Relaxed surfaces of Rh3PbO6 (Cmcm)

Miller indices refer to the conventional cell with roughly a = 9.2 Å, b = 5.3 Å, c = 11.5 Å. A slab's termination, or an adsorbate's site, needn't be the most stable one. Unless it was free, the lattice is the bulk crystal's, which may come from another functional.

A (001) slab with O added as an adsorbate (25 O, 4 Pb and 12 Rh atoms), relaxed in RPBE with the first 27 atoms held:
41
Lattice="5.4169 0 0 0.0127 9.3897 0 0 0 26.1287" pbc="T T F"
Pb 1.821 3.14 6.282
O 0.944 1.625 7.816
O 3.544 3.13 7.817
O 0.943 4.64 7.815
O 3.615 6.26 7.946
O 0.916 7.822 7.915
O 3.618 9.388 7.946
Rh 0.015 6.276 8.846
Rh 5.428 9.367 8.838
Rh 2.724 1.54 8.914
Rh 5.406 3.136 8.899
Rh 2.723 4.721 8.917
Rh 2.711 7.829 8.859
O 4.55 7.811 9.847
O 1.788 0.016 9.891
O 4.546 1.553 9.884
O 1.764 3.113 9.891
O 4.519 4.723 9.883
O 1.833 6.269 9.886
Pb 0.889 1.539 11.78
Pb 3.603 6.234 11.849
O 1.804 0.028 13.746
O 4.535 1.574 13.742
O 4.503 4.711 13.738
O 1.844 6.248 13.744
O 4.479 7.808 13.738
O 1.835 3.116 13.782
Rh 5.414 0.026 14.737
Rh 0.01 6.234 14.738
Rh 2.722 7.831 14.733
Rh 2.714 1.582 14.785
Rh 5.412 3.134 14.77
Rh 2.71 4.671 14.792
O 0.897 1.573 15.678
O 3.613 3.127 15.713
O 0.899 4.686 15.677
O 0.872 7.825 15.733
O 3.654 6.298 15.806
O 3.656 9.358 15.808
O 0.73 7.826 17.22
Pb 3.858 7.836 17.61

A (001) slab with O added as an adsorbate (25 O, 4 Pb and 12 Rh atoms), relaxed in RPBE with the first 27 atoms held:
41
Lattice="5.4169 0 0 0.0127 9.3897 0 0 0 26.1287" pbc="T T F"
Pb 1.821 3.14 6.282
O 0.944 1.625 7.816
O 3.544 3.13 7.817
O 0.943 4.64 7.815
O 3.615 6.26 7.946
O 0.916 7.822 7.915
O 3.618 9.388 7.946
Rh 0.015 6.276 8.846
Rh 5.428 9.367 8.838
Rh 2.724 1.54 8.914
Rh 5.406 3.136 8.899
Rh 2.723 4.721 8.917
Rh 2.711 7.829 8.859
O 4.55 7.811 9.847
O 1.788 0.016 9.891
O 4.546 1.553 9.884
O 1.764 3.113 9.891
O 4.519 4.723 9.883
O 1.833 6.269 9.886
Pb 0.889 1.539 11.78
Pb 3.603 6.234 11.849
O 1.804 0.028 13.746
O 4.535 1.574 13.742
O 4.503 4.711 13.738
O 1.844 6.248 13.744
O 4.479 7.808 13.738
O 1.835 3.116 13.782
Rh 0 0.025 14.694
Rh 2.714 1.588 14.757
Rh 0.017 3.12 14.767
Rh 2.751 4.636 14.796
Rh 0.038 6.184 14.765
Rh 2.687 7.898 14.808
O 0.907 1.558 15.702
O 3.627 3.078 15.701
O 0.954 4.641 15.692
O 3.62 0.049 15.779
O 0.834 7.83 15.794
O 3.951 5.736 16.057
O 3.305 6.956 16.501
Pb 4.861 8.497 17.479

A (001) slab with Cl added as an adsorbate (1 Cl, 24 O, 4 Pb and 12 Rh atoms), relaxed in RPBE with the first 27 atoms held:
41
Lattice="5.4169 0 0 0.0127 9.3897 0 0 0 26.1287" pbc="T T F"
Pb 1.821 3.14 6.282
O 0.944 1.625 7.816
O 3.544 3.13 7.817
O 0.943 4.64 7.815
O 3.615 6.26 7.946
O 0.916 7.822 7.915
O 3.618 9.388 7.946
Rh 0.015 6.276 8.846
Rh 5.428 9.367 8.838
Rh 2.724 1.54 8.914
Rh 5.406 3.136 8.899
Rh 2.723 4.721 8.917
Rh 2.711 7.829 8.859
O 4.55 7.811 9.847
O 1.788 0.016 9.891
O 4.546 1.553 9.884
O 1.764 3.113 9.891
O 4.519 4.723 9.883
O 1.833 6.269 9.886
Pb 0.889 1.539 11.78
Pb 3.603 6.234 11.849
O 1.804 0.028 13.746
O 4.535 1.574 13.742
O 4.503 4.711 13.738
O 1.844 6.248 13.744
O 4.479 7.808 13.738
O 1.835 3.116 13.782
Rh 0.001 0.007 14.736
Rh 0.015 6.255 14.739
Rh 2.704 7.831 14.733
Rh 2.722 1.571 14.782
Rh 5.415 3.134 14.768
Rh 2.718 4.682 14.789
O 0.906 1.561 15.665
O 3.618 3.127 15.703
O 0.908 4.7 15.663
O 0.899 7.826 15.65
O 3.637 6.301 15.779
O 3.637 9.353 15.777
Pb 4.056 7.839 17.739
Cl 1.762 7.841 19.034

A (001) slab with Cl added as an adsorbate (1 Cl, 24 O, 4 Pb and 12 Rh atoms), relaxed in RPBE with the first 27 atoms held:
41
Lattice="5.4169 0 0 0.0127 9.3897 0 0 0 26.1287" pbc="T T F"
Pb 1.821 3.14 6.282
O 0.944 1.625 7.816
O 3.544 3.13 7.817
O 0.943 4.64 7.815
O 3.615 6.26 7.946
O 0.916 7.822 7.915
O 3.618 9.388 7.946
Rh 0.015 6.276 8.846
Rh 5.428 9.367 8.838
Rh 2.724 1.54 8.914
Rh 5.406 3.136 8.899
Rh 2.723 4.721 8.917
Rh 2.711 7.829 8.859
O 4.55 7.811 9.847
O 1.788 0.016 9.891
O 4.546 1.553 9.884
O 1.764 3.113 9.891
O 4.519 4.723 9.883
O 1.833 6.269 9.886
Pb 0.889 1.539 11.78
Pb 3.603 6.234 11.849
O 1.804 0.028 13.746
O 4.535 1.574 13.742
O 4.503 4.711 13.738
O 1.844 6.248 13.744
O 4.479 7.808 13.738
O 1.835 3.116 13.782
Rh 5.416 0.013 14.717
Rh 5.424 6.246 14.733
Rh 2.725 1.568 14.779
Rh 5.418 3.137 14.766
Rh 2.715 4.685 14.786
Rh 2.719 7.828 14.76
O 0.899 1.561 15.664
O 3.621 3.128 15.69
O 0.9 4.7 15.676
O 3.635 6.273 15.706
O 3.656 9.37 15.744
O 0.865 7.82 15.754
Pb 4.944 8.116 17.753
Cl 1.685 8.735 19.079

A (001) slab (24 O, 4 Pb and 12 Rh atoms), relaxed in RPBE with the first 27 atoms held:
40
Lattice="5.4169 0 0 0.0127 9.3897 0 0 0 26.1287" pbc="T T F"
Pb 1.821 3.14 6.282
O 0.944 1.625 7.816
O 3.544 3.13 7.817
O 0.943 4.64 7.815
O 3.615 6.26 7.946
O 0.916 7.822 7.915
O 3.618 9.388 7.946
Rh 0.015 6.276 8.846
Rh 5.428 9.367 8.838
Rh 2.724 1.54 8.914
Rh 5.406 3.136 8.899
Rh 2.723 4.721 8.917
Rh 2.711 7.829 8.859
O 4.55 7.811 9.847
O 1.788 0.016 9.891
O 4.546 1.553 9.884
O 1.764 3.113 9.891
O 4.519 4.723 9.883
O 1.833 6.269 9.886
Pb 0.889 1.539 11.78
Pb 3.603 6.234 11.849
O 1.804 0.028 13.746
O 4.535 1.574 13.742
O 4.503 4.711 13.738
O 1.844 6.248 13.744
O 4.479 7.808 13.738
O 1.835 3.116 13.782
Rh 0.008 0.026 14.712
Rh 0.022 6.235 14.714
Rh 2.704 7.831 14.729
Rh 2.717 1.582 14.783
Rh 5.412 3.134 14.77
Rh 2.714 4.672 14.791
O 0.9 1.566 15.682
O 3.617 3.127 15.716
O 0.903 4.693 15.682
O 3.659 6.321 15.813
O 0.843 7.825 15.808
O 3.657 9.334 15.815
Pb 4.537 7.836 17.346
